Relaxed structures: In0.625Ga0.375As/In0.0625Al0.9375As on InP(001)

Each layer is strained to the substrate's lattice, and an alloy is one quasirandom cell.

A superlattice of the two layers (Al22As48Ga7In19), relaxed in r2SCAN:
96
Lattice="8.3226 0 0 0 8.3226 0 0 0 34.3715" pbc="T T T"
Ga 4.158 4.161 0.749
In 0.004 0 0.752
In 4.156 0 0.759
In 0.006 4.161 0.753
As 2.191 4.161 2.214
As 6.134 4.161 2.184
As 2.078 0 2.333
As 6.244 0 2.306
In 2.123 2.119 3.846
In 6.203 2.121 3.806
In 2.123 6.203 3.846
In 6.203 6.202 3.806
As 8.301 2.189 5.341
As 8.301 6.133 5.341
As 4.188 2.079 5.458
As 4.188 6.243 5.458
Ga 4.203 0 6.81
In 8.277 0 6.786
Ga 4.193 4.161 6.795
Ga 8.277 4.161 6.779
As 2.071 4.161 8.051
As 2.181 0 8.158
As 6.235 4.161 8.223
As 6.137 0 8.329
In 2.111 2.118 9.652
Ga 6.203 2.115 9.651
In 2.111 6.205 9.652
Ga 6.203 6.208 9.651
As 8.22 2.079 11.042
As 8.22 6.244 11.042
As 4.258 2.183 11.153
As 4.258 6.14 11.153
In 4.201 0 12.616
In 8.279 0 12.614
Ga 4.214 4.161 12.598
In 8.29 4.161 12.605
As 2.199 4.161 14.003
As 2.08 0 14.134
As 6.138 4.161 14.095
As 6.24 0 14.224
In 2.128 2.124 15.649
In 2.128 6.199 15.649
In 6.2 2.123 15.711
In 6.2 6.2 15.711
As 0.02 2.206 17.188
As 0.02 6.117 17.188
As 4.145 2.085 17.326
As 4.145 6.238 17.326
In 0.011 0 18.6
Al 0.01 4.161 18.645
Al 4.154 0 18.652
Al 4.154 4.161 18.663
As 2.079 4.161 20.024
As 6.247 4.161 20.007
As 2.168 0 20.09
As 6.159 0 20.072
Al 2.093 2.093 21.395
Al 6.233 2.093 21.384
Al 2.093 6.23 21.395
Al 6.233 6.23 21.384
As 4.165 2.089 22.748
As 8.321 2.079 22.729
As 4.165 6.234 22.748
As 8.321 6.244 22.729
Al 0 0 24.087
Al 4.164 0 24.09
Al 0 4.161 24.081
Al 4.164 4.161 24.084
As 2.081 0 25.444
As 6.244 0 25.447
As 2.091 4.161 25.423
As 6.234 4.161 25.425
Al 2.095 2.092 26.781
Al 6.23 2.092 26.782
Al 2.095 6.23 26.781
Al 6.23 6.231 26.782
As 0.001 2.167 28.088
As 0.001 6.155 28.088
As 4.162 2.078 28.158
As 4.162 6.245 28.158
Al 4.163 0 29.525
Al 0 4.161 29.517
Al 4.163 4.161 29.509
In 0.001 0 29.562
As 2.085 4.161 30.867
As 6.239 4.161 30.871
As 2.203 0 30.996
As 6.122 0 30.999
Al 2.115 2.116 32.27
Al 6.209 2.116 32.276
Al 2.115 6.206 32.27
Al 6.209 6.206 32.276
As 0.005 2.082 33.541
As 0.005 6.241 33.541
As 4.158 2.187 33.658
As 4.158 6.135 33.658
